Relaxed structures: Mg3MoN3

In Mg3MoN3, every Mg atom was replaced by Be or Ba. Each began in the structure of Mg3MoN3, and the atoms and the lattice relaxed within its symmetry.

Mg3MoN3 (Cmcm), relaxed in GAM (VASP) (doubtful: it relaxed to a cell whose proportions differ from the given one's by over 8%):
{"group": "Cmcm", "cell": {"a": 8.145, "b": 9.067, "c": 4.647}, "sites": [["Mg", "4c", 0, 0.1098, 0.25], ["Mg", "8g", 0.2272, 0.381, 0.25], ["Mo", "4c", 0, 0.3333, 0.75], ["N", "4c", 0, 0.1283, 0.75], ["N", "8g", 0.2297, 0.3802, 0.75]]}

Be3MoN3 (Cmcm), unstable to distortion according to a learned potential, relaxed in PBEsol (VASP):
{"group": "Cmcm", "cell": {"a": 7.814, "b": 11.621, "c": 3.084}, "sites": [["Be", "4c", 0, 0.0562, 0.75], ["Be", "8g", 0.1876, 0.1787, 0.25], ["Mo", "4c", 0, 0.4115, 0.25], ["N", "4c", 0, 0.0988, 0.25], ["N", "8g", 0.2026, 0.332, 0.25]]}

Be3MoN3 (Cmcm), unstable to distortion according to a learned potential, relaxed in GAM (VASP):
{"group": "Cmcm", "cell": {"a": 7.931, "b": 11.906, "c": 3.112}, "sites": [["Be", "4c", 0, 0.0556, 0.25], ["Be", "8g", 0.1884, 0.1787, 0.75], ["Mo", "4c", 0, 0.411, 0.75], ["N", "4c", 0, 0.0983, 0.75], ["N", "8g", 0.1974, 0.3317, 0.75]]}

Ba3MoN3 (Cmcm), relaxed in PBEsol (VASP):
{"group": "Cmcm", "cell": {"a": 9.138, "b": 11.279, "c": 5.852}, "sites": [["Ba", "4c", 0, 0.111, 0.75], ["Ba", "8g", 0.2005, 0.3847, 0.75], ["Mo", "4c", 0, 0.2981, 0.25], ["N", "4c", 0, 0.1314, 0.25], ["N", "8g", 0.1821, 0.372, 0.25]]}

Ba3MoN3 (Cmcm), relaxed in GAM (VASP):
{"group": "Cmcm", "cell": {"a": 9.382, "b": 11.7, "c": 6.053}, "sites": [["Ba", "4c", 0, 0.1094, 0.75], ["Ba", "8g", 0.2029, 0.3859, 0.75], ["Mo", "4c", 0, 0.299, 0.25], ["N", "4c", 0, 0.1388, 0.25], ["N", "8g", 0.1754, 0.3718, 0.25]]}
